Relaxed surfaces of Al2HfO5 (Cmcm)

Miller indices refer to the conventional cell with roughly a = 3.7 Å, b = 9.6 Å, c = 10.3 Å. A slab's termination, or an adsorbate's site, needn't be the most stable one. Unless it was free, the lattice is the bulk crystal's, which may come from another functional.

A (010) slab (12 Al, 6 Hf and 30 O atoms), relaxed in r2SCAN:
48
Lattice="3.6344 0 0 0 10.2164 0 0 0 28.5062" pbc="T T F"
O 0 0.972 7.487
O 0 4.137 7.487
Hf 0 2.554 8.586
Al 0 5.473 8.587
Al 0 9.852 8.587
O 1.817 5.784 8.88
O 1.817 9.541 8.88
O 0 7.662 9.148
O 1.817 2.554 9.597
O 0 0.632 10.137
O 0 4.477 10.137
Hf 1.817 7.662 10.067
Al 1.817 0.596 10.591
Al 1.817 4.512 10.591
O 1.817 6.232 11.456
O 1.817 9.093 11.456
O 1.817 1.179 12.287
O 1.817 3.929 12.287
Al 1.817 5.584 13.153
Al 1.817 9.74 13.153
Hf 1.817 2.554 13.723
O 0 5.732 13.666
O 0 9.593 13.666
O 1.817 7.662 13.935
O 0 2.554 14.571
O 1.817 0.624 14.84
O 1.817 4.485 14.84
Hf 0 7.662 14.784
Al 0 0.476 15.353
Al 0 4.632 15.353
O 0 6.288 16.219
O 0 9.037 16.219
O 0 1.124 17.051
O 0 3.984 17.051
Al 0 5.705 17.915
Al 0 9.62 17.915
Hf 0 2.554 18.439
O 1.817 5.74 18.369
O 1.817 9.585 18.369
O 0 7.662 18.909
O 1.817 2.554 19.358
O 0 0.676 19.626
O 0 4.432 19.626
Al 1.817 0.364 19.919
Al 1.817 4.744 19.919
Hf 1.817 7.662 19.92
O 1.817 6.08 21.019
O 1.817 9.245 21.019
